Relaxed surfaces of SnGeO4 (Cmmm)

Miller indices refer to the conventional cell with roughly a = 6.4 Å, b = 6.5 Å, c = 3.1 Å. A slab's termination, or an adsorbate's site, needn't be the most stable one. Unless it was free, the lattice is the bulk crystal's, which may come from another functional.

A (112) slab (16 Ge, 64 O and 16 Sn atoms), relaxed in r2SCAN:
96
Lattice="9.1736 0 0 0.1642 9.6638 0 0 0 25.8334" pbc="T T F"
O 9.011 6.038 6.826
O 1.33 3.601 7.255
O 5.751 3.729 7.389
Sn 0.144 7.761 7.769
O 7.673 8.739 7.778
O 3.589 1.476 8.088
O 8.229 1.674 8.079
O 1.986 6.959 8.14
Ge 2.457 2.734 8.228
O 6.163 6.624 8.159
Ge 6.938 2.799 8.27
Sn 0.31 4.943 8.382
Sn 4.968 5.185 8.62
O 1.197 9.228 8.815
O 5.302 9.17 8.762
O 3.323 4.066 9.111
Ge 6.625 8.096 9.1
O 7.807 4.093 9.191
O 8.653 6.694 9.472
Ge 2.523 7.905 9.545
O 1.495 2.374 9.719
Sn 9.088 0.933 9.828
O 6.063 2.362 9.774
O 3.871 6.671 9.761
Sn 4.514 0.957 9.869
O 1.132 4.861 10.273
O 7.761 9.32 10.384
O 5.642 4.826 10.479
O 3.253 9.264 10.534
Ge 2.376 3.643 10.893
Ge 6.962 3.636 10.974
O 6.194 7.616 10.957
O 8.292 2.375 11.138
O 1.613 7.598 11.1
O 3.678 2.364 11.153
Sn 9.233 6.251 11.354
Sn 4.725 6.297 11.552
O 0.875 0.509 11.696
O 5.438 0.52 11.717
O 3.232 4.901 11.985
O 7.808 4.917 12.003
Ge 6.983 8.952 12.039
Ge 2.386 8.943 12.204
O 1.523 3.271 12.509
O 8.315 7.673 12.512
O 6.128 3.266 12.593
O 3.758 7.684 12.679
Sn 4.584 1.926 12.931
Sn 9.176 1.908 12.902
O 7.632 0.567 13.24
O 0.993 5.813 13.154
O 3.064 0.562 13.325
O 5.61 5.824 13.322
Ge 2.365 4.554 13.63
Ge 6.941 4.545 13.795
O 1.519 8.596 13.849
O 6.116 8.58 13.831
O 3.711 3.324 14.138
O 8.322 3.313 14.116
Sn 9.2 7.2 14.281
Sn 4.692 7.246 14.48
O 0.909 1.469 14.681
O 5.469 1.459 14.695
O 3.138 5.899 14.734
Ge 2.211 0.19 14.941
Ge 6.798 0.197 14.859
O 7.73 5.881 14.877
O 1.498 4.233 15.299
O 6.163 4.177 15.45
O 8.282 8.672 15.354
O 3.619 8.636 15.561
Sn 0.073 2.876 15.965
Sn 4.672 2.901 16.006
O 3.092 1.46 16.114
O 7.698 1.472 16.06
O 0.88 6.826 16.072
Ge 2.228 5.592 16.289
O 5.272 6.804 16.361
O 6.117 9.404 16.643
Ge 7.3 5.401 16.733
O 1.428 9.431 16.722
O 3.554 4.269 17.019
O 8.622 4.327 17.071
Sn 8.957 8.312 17.213
Sn 4.441 8.554 17.452
Ge 6.822 1.034 17.563
Ge 2.129 1.1 17.605
O 0.998 2.357 17.745
O 2.765 6.538 17.693
O 7.761 6.873 17.674
O 5.532 2.159 17.755
O 6.252 4.758 18.055
Sn 4.607 5.736 18.064
O 8.009 0.104 18.444
O 3.257 0.233 18.578
O 4.913 7.459 19.007

A (311) slab (7 Ge, 28 O and 7 Sn atoms), relaxed in r2SCAN:
42
Lattice="5.5045 0 0 2.2081 6.8714 0 0 0 25.5064" pbc="T T F"
O 1.064 2.017 7.001
O 4.006 1.026 7.479
Sn 0.242 0.165 7.691
O 3.863 5.731 7.76
Ge 6.455 3.42 7.99
O 6.477 5.207 8.03
O 4.897 3.52 8.882
O 2.209 3.054 9.198
Sn 3.81 1.794 9.311
Ge 4.834 5.395 9.297
O 5.536 0.75 9.624
O 2.585 0.306 9.927
O 3.353 5.369 10.522
O 6.04 4.991 10.802
Ge 1.027 0.344 11.103
Sn 2.173 3.773 11.091
O 3.778 2.542 11.24
O 0.932 2.205 11.645
O 4.993 0.369 12.249
O 4.334 6.84 12.54
Ge 4.858 2.229 12.753
Sn 5.962 5.665 12.753
O 2.085 4.49 12.966
O 4.722 4.09 13.257
O 3.279 2.253 13.861
O 5.937 1.917 14.266
Sn 2.038 0.686 14.416
Ge 3.184 4.115 14.404
O 5.883 6.34 14.705
O 3.066 5.962 14.984
O 1.626 4.153 15.58
O 4.179 3.709 15.882
Sn 5.905 2.665 16.195
Ge 7.09 5.935 16.209
O 2.002 1.405 16.308
O 4.818 0.939 16.625
Ge 3.26 1.039 17.516
O 5.447 6.124 17.476
O 2.556 5.599 17.747
Sn 3.969 4.294 17.815
O 5.71 3.433 18.027
O 3.147 2.442 18.506

A (131) slab (6 Ge, 24 O and 6 Sn atoms), relaxed in r2SCAN:
36
Lattice="5.5045 0 0 -2.0712 6.8041 0 0 0 23.8226" pbc="T T F"
O 1.828 3.102 6.851
O 1.584 0.534 7.705
O 4.385 2.58 7.669
O 2.052 6.747 7.735
Ge 2.759 1.821 7.798
Sn 1.788 4.79 7.769
O 3.526 4.86 8.76
Sn 0.166 0.068 9.082
Ge -0.98 3.376 9.348
O 0.543 4.532 9.261
O 2.849 2.382 9.55
O 0.049 1.921 9.895
O -0.455 6.701 10.543
O 2.214 6.405 10.903
Sn 1.643 1.834 11.143
O -0.867 4.132 11.109
Ge 0.663 5.318 11.128
O 1.712 3.835 11.582
O 3.335 1.785 12.241
Ge 4.384 0.301 12.694
O 0.41 1.488 12.714
Sn 3.404 3.785 12.68
O 0.762 6.019 12.92
O 3.431 5.723 13.28
O -0.506 3.699 13.928
O 2.198 3.238 14.273
Ge 0.523 2.244 14.475
O 4.504 1.088 14.562
Sn -0.623 5.552 14.741
O 1.522 0.759 15.062
Ge 2.288 3.799 16.025
Sn 3.259 0.83 16.054
O 3.464 5.085 16.117
O 0.924 5.677 16.087
O 0.662 3.04 16.154
O 3.219 2.517 16.971

A (111) slab (5 Ge, 20 O and 5 Sn atoms), relaxed in r2SCAN:
30
Lattice="4.5868 0 0 0.0821 5.5039 0 0 0 26.0285" pbc="T T F"
O 1.101 3.81 7.094
O 1.565 1.224 7.236
Sn 0.286 5.407 7.91
Ge 2.144 2.697 8.074
O 3.715 1.636 8.566
O 3.224 4.295 8.72
O 0.941 0.018 9.786
O 1.494 2.896 9.775
Sn 4.55 1.672 10.445
Ge 2.378 4.464 10.497
O 3.673 3.336 11.205
O 3.106 0.489 11.277
O 1.514 4.565 12.237
O 0.908 1.707 12.269
Ge 2.252 0.613 13.014
Sn 4.587 3.365 13.014
O 3.073 2.165 13.791
O 3.679 5.024 13.76
O 1.398 0.737 14.752
O 0.914 3.395 14.824
Ge 2.209 2.266 15.532
Sn 4.624 5.058 15.583
O 3.563 1.209 16.243
O 3.093 3.834 16.254
O 1.363 2.436 17.309
O 0.871 5.095 17.463
Ge 2.443 4.034 17.955
Sn 4.301 1.324 18.118
O 2.94 0.003 18.793
O 3.486 2.92 18.935
